Relaxed point defects in Ta5Al3C (P63/mcm)

Each is one defect in a periodic cell, named by the atoms that it adds and removes. Nearby atoms may have rearranged, and its site needn't be the most stable one. Unless it was free, the lattice is the bulk crystal's, which may come from another functional.

One interstitial Fe atom (Al24C8FeTa40), relaxed in LDA with the lattice free:
73
Lattice="-3.8355 6.6195 5.2829 3.8471 -6.6358 5.3111 11.5908 6.6663 0.0023" pbc="T T T"
Ta 1.816 -0.028 1.327
Ta -0.847 1.523 1.332
Al 5.422 3.923 1.288
Ta 10.713 5.122 1.319
Al 8.467 6.662 1.327
Al 1.598 2.685 1.381
C 0.015 -0.015 2.643
Ta 7.669 4.461 2.602
Ta 3.89 2.216 2.667
Ta 11.562 2.229 2.673
Ta -0.101 4.328 2.655
C 3.823 6.599 2.662
Ta 8.264 9.063 2.651
Al 6.963 6.787 3.681
Ta 8.589 1.471 3.821
Al 10.879 -0.033 3.93
Al 2.263 3.895 3.935
Al 9.97 3.969 3.908
Ta 12.476 5.116 3.929
Al 6.155 -2.725 3.962
Ta 8.58 -1.537 3.979
Al 3.157 -0.023 3.994
Ta 5.911 0.013 4.004
Ta 0.931 1.476 3.969
Al 6.18 2.736 4.038
Al 13.862 2.718 3.986
Ta 4.73 5.077 3.959
Ta 2.026 6.597 4.003
Ta 9.815 6.666 3.986
Ta 4.588 8.096 4.128
Al -1.43 2.672 4.291
Ta 7.62 4.728 5.219
Ta 3.937 -2.244 5.294
C 7.685 -0.006 5.287
Ta 3.87 2.203 5.305
Ta 11.556 2.227 5.324
Ta 0.059 4.465 5.331
C 3.795 6.517 5.338
C -3.801 6.61 5.293
C 11.588 6.616 5.316
Ta 7.761 8.729 5.301
Ta 0.007 8.804 5.29
Al 9.097 2.818 6
Al 1.635 -2.631 6.347
Ta 6.81 -1.568 6.616
Ta 1.779 0.007 6.634
Ta 9.437 0.021 6.562
Al 1.581 2.674 6.623
Ta 2.973 5.027 6.641
Ta 5.647 6.622 6.576
Ta 2.955 8.153 6.648
Al 5.451 9.342 6.608
Al 9.332 10.53 6.625
Al 4.559 -0.041 6.662
Ta -0.847 1.47 6.69
Ta 6.841 1.5 6.686
Al 5.488 3.905 6.651
Ta 10.724 5.033 6.689
Al 0.737 6.622 6.669
Al 8.501 6.628 6.779
Ta 3.873 2.189 7.942
Fe 9.957 2.161 7.887
Ta 7.893 4.267 7.906
C 3.832 6.574 7.916
C 0.044 -0.058 7.97
Ta 0.021 4.389 7.952
Al 3.147 -0.024 9.24
Ta 0.952 -1.563 9.288
Ta 0.915 1.52 9.297
Al 6.114 2.718 9.262
Ta 9.853 6.617 9.292
Al 10.094 3.933 9.396
Ta 7.721 4.416 10.584
